Relaxed surfaces of HfZrRh2 (Fm-3m)

Miller indices refer to the conventional cell with roughly a = 6.5 Å. A slab's termination, or an adsorbate's site, needn't be the most stable one. Unless it was free, the lattice is the bulk crystal's, which may come from another functional.

A (110) slab (4 Hf, 8 Rh and 4 Zr atoms), relaxed in r2SCAN with the first 8 atoms held:
16
Lattice="4.6208 0 0 0 6.5349 0 0 0 21.9313" pbc="T T F"
Hf 0 0 6.242
Zr 0 3.267 6.19
Rh 2.31 1.62 6.498
Rh 2.31 4.915 6.498
Zr 2.31 0 8.56
Rh 0 1.634 8.56
Hf 2.31 3.267 8.56
Rh 0 4.901 8.56
Hf 0 0 10.919
Rh 2.31 1.626 10.918
Zr 0 3.267 10.886
Rh 2.31 4.909 10.918
Rh 0 1.652 12.964
Rh 0 4.883 12.964
Hf 2.31 3.267 13.214
Zr 2.31 0 13.282

A (110) slab with H added as an adsorbate (1 H, 8 Hf, 16 Rh and 8 Zr atoms), relaxed in r2SCAN with the first 16 atoms held:
33
Lattice="4.6208 6.5349 0 -4.6208 6.5349 0 0 0 21.9313" pbc="T T F"
Hf 0 0 6.242
Zr 0 3.267 6.19
Hf 0 6.535 6.242
Zr 0 9.802 6.19
Rh -2.31 4.915 6.498
Rh 2.31 4.915 6.498
Rh -2.31 8.155 6.498
Rh 2.31 8.155 6.498
Rh 0 1.634 8.56
Hf -2.31 3.267 8.56
Hf 2.31 3.267 8.56
Rh 0 4.901 8.56
Zr -2.31 6.535 8.56
Zr 2.31 6.535 8.56
Rh 0 8.169 8.56
Rh 0 11.436 8.56
Zr -0.006 3.27 10.883
Rh -2.307 4.908 10.88
Rh 2.316 4.907 10.882
Hf -0.001 6.535 10.904
Zr -0.003 9.795 10.875
Hf -0.006 13.058 10.918
Rh -2.357 8.156 10.983
Rh 2.331 8.154 10.968
Rh 0.021 4.892 12.944
Rh 0.009 11.403 12.948
Rh -0.182 1.644 13.016
Rh -0.029 8.183 12.96
Hf -2.307 9.798 13.211
Hf 2.277 9.811 13.22
Zr -2.301 6.527 13.277
Zr 2.272 6.521 13.291
H 1.165 1.667 14.183

A (110) slab with H added as an adsorbate (1 H, 8 Hf, 16 Rh and 8 Zr atoms), relaxed in r2SCAN with the first 16 atoms held:
33
Lattice="4.6208 6.5349 0 -4.6208 6.5349 0 0 0 21.9313" pbc="T T F"
Hf 0 0 6.242
Zr 0 3.267 6.19
Hf 0 6.535 6.242
Zr 0 9.802 6.19
Rh -2.31 4.915 6.498
Rh 2.31 4.915 6.498
Rh -2.31 8.155 6.498
Rh 2.31 8.155 6.498
Rh 0 1.634 8.56
Hf -2.31 3.267 8.56
Hf 2.31 3.267 8.56
Rh 0 4.901 8.56
Zr -2.31 6.535 8.56
Zr 2.31 6.535 8.56
Rh 0 8.169 8.56
Rh 0 11.436 8.56
Zr 0.011 3.267 10.895
Rh -2.31 4.907 10.884
Rh 2.31 4.906 10.887
Hf -0.006 6.524 10.922
Rh 2.31 8.158 10.867
Zr -0.011 9.802 10.895
Hf 0.006 13.059 10.922
Rh -2.31 8.143 10.977
Rh -0.13 1.644 12.915
Rh 0.13 8.178 12.915
Rh 0.003 4.88 12.964
Rh -0.003 11.415 12.964
Hf -2.31 3.296 13.192
Zr 2.31 6.504 13.267
Hf -2.31 9.73 13.305
Zr -2.31 6.602 13.37
H -2.31 8.214 14.6

A (110) slab with H added as an adsorbate (1 H, 8 Hf, 16 Rh and 8 Zr atoms), relaxed in r2SCAN with the first 16 atoms held:
33
Lattice="4.6208 6.5349 0 -4.6208 6.5349 0 0 0 21.9313" pbc="T T F"
Hf 0 0 6.242
Zr 0 3.267 6.19
Hf 0 6.535 6.242
Zr 0 9.802 6.19
Rh -2.31 4.915 6.498
Rh 2.31 4.915 6.498
Rh -2.31 8.155 6.498
Rh 2.31 8.155 6.498
Rh 0 1.634 8.56
Hf -2.31 3.267 8.56
Hf 2.31 3.267 8.56
Rh 0 4.901 8.56
Zr -2.31 6.535 8.56
Zr 2.31 6.535 8.56
Rh 0 8.169 8.56
Rh 0 11.436 8.56
Hf 0 0 10.919
Zr 0 3.247 10.864
Rh -2.291 4.905 10.947
Rh 2.291 4.905 10.947
Hf 0 6.534 10.89
Rh -2.29 8.163 10.934
Rh 2.29 8.163 10.934
Zr 0 9.822 10.864
Rh 0 1.68 12.969
Rh 0 4.94 12.993
Rh 0 8.139 12.988
Rh 0 11.395 12.974
Hf -2.311 3.269 13.204
Hf 2.311 3.269 13.204
Zr -2.353 6.535 13.292
Zr 2.353 6.535 13.292
H 0 6.526 13.972

A (110) slab (8 Hf, 16 Rh and 8 Zr atoms), relaxed in r2SCAN with the first 16 atoms held:
32
Lattice="4.6208 6.5349 0 -4.6208 6.5349 0 0 0 21.9313" pbc="T T F"
Hf 0 0 6.242
Zr 0 3.267 6.19
Hf 0 6.535 6.242
Zr 0 9.802 6.19
Rh -2.31 4.915 6.498
Rh 2.31 4.915 6.498
Rh -2.31 8.155 6.498
Rh 2.31 8.155 6.498
Rh 0 1.634 8.56
Hf -2.31 3.267 8.56
Hf 2.31 3.267 8.56
Rh 0 4.901 8.56
Zr -2.31 6.535 8.56
Zr 2.31 6.535 8.56
Rh 0 8.169 8.56
Rh 0 11.436 8.56
Zr -0.002 3.265 10.883
Rh -2.305 4.907 10.896
Rh 2.315 4.907 10.897
Hf -0.002 6.533 10.916
Hf 4.618 6.532 10.916
Rh -2.321 8.155 10.937
Rh 2.298 8.156 10.938
Zr -0.002 9.798 10.883
Rh -0.02 1.649 12.965
Rh 0.017 4.878 12.956
Rh -0.024 8.186 12.966
Rh 0.016 11.417 12.956
Hf 2.308 3.263 13.209
Hf 2.306 9.799 13.208
Zr -2.312 6.536 13.279
Zr 2.306 6.535 13.281
